Relaxed crystal structures

Ag2AlBO4 (P-42m), relaxed in r2SCAN:
{"group": "P-42m", "cell": {"a": 3.976, "c": 5.47}, "sites": [["Ag", "2e", 0.5, 0, 0], ["Al", "1b", 0.5, 0.5, 0.5], ["B", "1c", 0, 0, 0.5], ["O", "4n", 0.2198, 0.2198, 0.3457]]}

Ag2AlBO4 (Pc), relaxed in r2SCAN:
{"group": "Pn", "cell": {"a": 6.761, "b": 5.101, "c": 5.075, "beta": 89.88}, "sites": [["Al", "2a", 0.125, 0.7941, 0], ["B", "2a", 0.3765, 0.2932, -0.0001], ["O", "2a", 0.0475, 0.7742, 0.331], ["O", "2a", 0.2069, 0.1176, 0.9412], ["O", "2a", 0.4297, 0.268, 0.2814], ["O", "2a", 0.3186, 0.5696, 0.9446], ["Ag", "2a", 0.1245, 0.2207, 0.4977], ["Ag", "2a", 0.3764, 0.707, 0.4958]]}

Ag2AlBO4 (P21/c), relaxed in r2SCAN:
{"group": "P2_1/c", "cell": {"a": 6.911, "b": 5.711, "c": 10.667, "beta": 83.01}, "sites": [["Al", "4e", -0.0042, 0.1624, 0.1645], ["B", "4e", 0.2912, 0.0933, 0.9528], ["O", "4e", -0.0551, 0.4173, 0.2514], ["O", "4e", 0.1995, 0.2275, 0.0504], ["O", "4e", 0.206, 0.89, 0.918], ["O", "4e", 0.4649, 0.1654, 0.89], ["Ag", "4e", 0.3126, 0.5841, 0.0589], ["Ag", "4e", 0.3848, 0.0131, 0.2812]]}

Ag2AlBO4 (P42/nnm), relaxed in r2SCAN:
{"group": "P4_2/nnm", "origin": 1, "cell": {"a": 3.969, "c": 11.713}, "sites": [["B", "2a", 0, 0, 0], ["Al", "2b", 0, 0, 0.5], ["Ag", "4e", 0.25, 0.25, 0.25], ["O", "8m", 0.2196, 0.2196, 0.0719]]}

Ag2AlBO4 (P-3), relaxed in r2SCAN:
{"group": "P-3", "cell": {"a": 4.984, "c": 25}, "sites": [["Al", "1a", 0, 0, 0], ["Al", "2d", "1/3", "2/3", 0.0002], ["O", "6g", 0.3328, 0.0008, 0.0382], ["Ag", "6g", -0.0059, 0.3297, 0.1228], ["O", "6g", 0.0244, 0.4345, 0.2058], ["B", "2d", "1/3", "2/3", 0.2092], ["Al", "2d", "2/3", "1/3", 0.2486], ["O", "6g", 0.3101, 0.2292, 0.2914], ["B", "2c", 0, 0, 0.288], ["Ag", "6g", 0.3375, 0.331, 0.3746], ["O", "6g", 0.2578, 0.3584, 0.4574], ["B", "2d", "1/3", "2/3", 0.4609], ["Al", "1b", 0, 0, 0.5]]}

Ag2AlBO4 (P21/c), relaxed in r2SCAN:
{"group": "P2_1/c", "cell": {"a": 8.353, "b": 8.482, "c": 5.864, "beta": 83.02}, "sites": [["Al", "4e", 0.1003, 0.7723, 0.9226], ["B", "4e", 0.2853, 0.9758, 0.1658], ["O", "4e", 0.9992, 0.7858, 0.684], ["O", "4e", 0.2059, 0.9493, 0.9753], ["O", "4e", 0.2672, 0.8624, 0.3407], ["O", "4e", 0.3815, 0.1036, 0.1724], ["Ag", "4e", 0.7379, 0.6615, 0.7575], ["Ag", "4e", 0.4434, 0.8612, 0.5939]]}

Ag2AlBO4 (Pna21), relaxed in r2SCAN:
{"group": "Pna2_1", "cell": {"a": 10.043, "b": 7.767, "c": 5.401}, "sites": [["Al", "4a", -0.0263, 0.1047, 0], ["B", "4a", 0.1847, 0.361, 0.0111], ["O", "4a", -0.0083, 0.0763, 0.3188], ["O", "4a", 0.0787, 0.2751, 0.8992], ["O", "4a", 0.3114, 0.3234, 0.9348], ["O", "4a", 0.16, 0.4871, 0.1808], ["Ag", "4a", 0.0821, 0.4166, 0.5348], ["Ag", "4a", 0.3341, 0.2531, 0.5017]]}

Na2AlO(BO3) (Pna21), relaxed in r2SCAN:
{"group": "Pna2_1", "cell": {"a": 10.212, "b": 7.504, "c": 5.14}, "sites": [["Al", "4a", -0.0224, 0.1055, 0], ["B", "4a", 0.1914, 0.3468, 0.0158], ["O", "4a", 0, 0.0982, 0.338], ["O", "4a", 0.0885, 0.2683, 0.872], ["O", "4a", 0.3165, 0.3259, 0.9173], ["O", "4a", 0.1637, 0.4482, 0.2232], ["Na", "4a", 0.0021, 0.3928, 0.5068], ["Na", "4a", 0.2307, 0.2055, 0.5377]]}

Na2AlO(BO3) (P21/c), relaxed in r2SCAN:
{"group": "P2_1/c", "cell": {"a": 6.62, "b": 5.456, "c": 11.202, "beta": 81.04}, "sites": [["Al", "4e", -0.0164, 0.0949, 0.1709], ["B", "4e", 0.2841, 0.1653, 0.945], ["O", "4e", -0.0736, 0.3145, 0.2845], ["O", "4e", 0.1667, 0.2158, 0.0558], ["O", "4e", 0.2527, 0.9434, 0.8859], ["O", "4e", 0.4247, 0.3275, 0.8948], ["Na", "4e", 0.2661, 0.6269, 0.0394], ["Na", "4e", 0.4049, -0.1104, 0.2577]]}

Ag2AlBO4 (P-1), relaxed in r2SCAN:
{"group": "P-1", "cell": {"a": 4.989, "b": 5.03, "c": 8.607, "alpha": 85.08, "beta": 84, "gamma": 119.88}, "sites": [["Al", "2i", 0.2727, 0.6081, 0.1762], ["B", "2i", 0.5974, 0.2663, 0.1921], ["O", "2i", 0.3489, 0.6786, 0.9752], ["O", "2i", 0.3252, 0.9451, 0.2525], ["O", "2i", 0.5245, 0.4966, 0.2545], ["O", "2i", 0.8843, 0.2991, 0.2498], ["Ag", "2i", 0.1713, 0.8364, 0.5022], ["Ag", "1a", 0, 0, 0], ["Ag", "1h", 0.5, 0.5, 0.5]]}

Ag2AlBO4 (P21), relaxed in r2SCAN:
{"group": "P2_1", "cell": {"a": 5.035, "b": 5.384, "c": 8.017, "beta": 79.99}, "sites": [["Al", "2a", 0.9334, 0, 0.1056], ["B", "2a", 0.3771, -0.0095, 0.2959], ["O", "2a", -0.0471, 0.3212, 0.0737], ["O", "2a", 0.1224, 0.9261, 0.267], ["O", "2a", 0.6011, 0.9139, 0.1884], ["O", "2a", 0.3951, 0.1286, 0.4395], ["Ag", "2a", 0.7606, 0.4883, 0.3068], ["Ag", "2a", 0.1857, 0.5372, 0.481]]}

Ag2AlBO4 (P21/c), relaxed in r2SCAN:
{"group": "P2_1/c", "cell": {"a": 25.252, "b": 5.786, "c": 5.012, "beta": 87.29}, "sites": [["Ag", "4e", 0.0315, 0.1867, 0.9032], ["O", "4e", 0.0514, 0.783, 0.5347], ["B", "4e", 0.0837, 0.7744, 0.7756], ["O", "4e", 0.1058, 0.0116, 0.8181], ["O", "4e", 0.1272, 0.8846, 0.2496], ["B", "4e", 0.1433, -0.0068, 0.0187], ["O", "4e", 0.193, 0.0708, -0.0264], ["Ag", "4e", 0.2595, 0.8882, 0.1056], ["Ag", "4e", 0.2526, 0.3825, 0.1077], ["O", "4e", 0.3416, 0.871, 0.1243], ["O", "4e", 0.3403, 0.3755, 0.1197], ["Al", "4e", 0.3791, 0.8766, 0.4477], ["Al", "4e", 0.3781, 0.3739, 0.4447], ["O", "4e", 0.4166, 0.8762, 0.7717], ["O", "4e", 0.4161, 0.3746, 0.7691], ["Ag", "4e", 0.5002, 0.8753, 0.7507]]}

Ag2AlBO4 (Pca21), relaxed in r2SCAN:
{"group": "Pca2_1", "cell": {"a": 10.178, "b": 5.052, "c": 13.586}, "sites": [["Al", "4a", 0.0144, -0.031, 0.189], ["Al", "4a", 0.734, 0.4642, 0.939], ["B", "4a", 0.2672, 0.034, 0.0641], ["B", "4a", 0.988, 0.5299, 0.8137], ["O", "4a", 0.1787, -0.0113, 0.1491], ["O", "4a", 0.848, 0.5002, 0.8427], ["O", "4a", 0.4041, 0.9619, 0.0928], ["O", "4a", 0.5744, 0.5439, 0.897], ["O", "4a", 0.2645, 0.3182, 0.037], ["O", "4a", 0.7296, 0.1319, 0.9791], ["O", "4a", 0.9864, 0.19, 0.2866], ["O", "4a", 0.0171, 0.3577, 0.7281], ["Ag", "4a", -0.0072, 0.4906, 0.0612], ["Ag", "4a", 0.9975, 1.0026, 0.9394], ["Ag", "4a", 0.2548, 0.5299, 0.1896], ["Ag", "4a", 0.7433, 0.9607, 0.8148]]}

Ag2AlBO4 (P21/c), relaxed in r2SCAN:
{"group": "P2_1/c", "cell": {"a": 15.217, "b": 2.94, "c": 15.808, "beta": 95.19}, "sites": [["Ag", "2a", 0, 0, 0], ["Ag", "2b", 0.5, 0, 0], ["Ag", "4e", 0.0488, 0.1452, 0.6618], ["Ag", "4e", 0.2443, 0.6537, 0.6849], ["Ag", "4e", 0.3742, 0.0244, 0.5901], ["Al", "4e", 0.3127, 0.5232, 0.8819], ["Al", "4e", 0.4373, 0.0241, 0.7941], ["B", "4e", 0.1437, 0.0507, 0.863], ["B", "4e", 0.1881, 0.1, 0.5094], ["O", "4e", 0.0787, 0.6014, 0.3089], ["O", "4e", 0.1271, 0.2087, 0.9462], ["O", "4e", 0.1603, 0.4848, 0.0866], ["O", "4e", 0.2317, 0.0401, 0.8474], ["O", "4e", 0.2709, 0.5071, 0.989], ["O", "4e", 0.357, 0.5248, 0.7745], ["O", "4e", 0.3926, 0.0209, 0.9038], ["O", "4e", 0.4805, 0.0248, 0.6852]]}

Na2AlO(BO3) (P21/c), relaxed in r2SCAN:
{"group": "P2_1/c", "cell": {"a": 15.143, "b": 3.06, "c": 14.564, "beta": 92.67}, "sites": [["Na", "2a", 0, 0, 0], ["Na", "2b", 0.5, 0, 0], ["Na", "4e", 0.0555, 0.2532, 0.6892], ["Na", "4e", 0.2294, 0.8547, 0.7398], ["Na", "4e", 0.3506, 0.52, 0.6189], ["Al", "4e", 0.3162, 0.4321, 0.9008], ["Al", "4e", 0.4355, -0.0606, 0.7943], ["B", "4e", 0.1243, 0.3482, 0.8941], ["B", "4e", 0.1988, 0.1503, 0.55], ["O", "4e", 0.0471, 0.2474, 0.3491], ["O", "4e", 0.1225, 0.4229, 0.9901], ["O", "4e", 0.1874, 0.1661, 0.132], ["O", "4e", 0.204, 0.3623, 0.8534], ["O", "4e", 0.2807, 0.4551, 1.0195], ["O", "4e", 0.3563, 0.4401, 0.7763], ["O", "4e", 0.3814, -0.0658, 0.9133], ["O", "4e", 0.48, -0.0616, 0.6751]]}
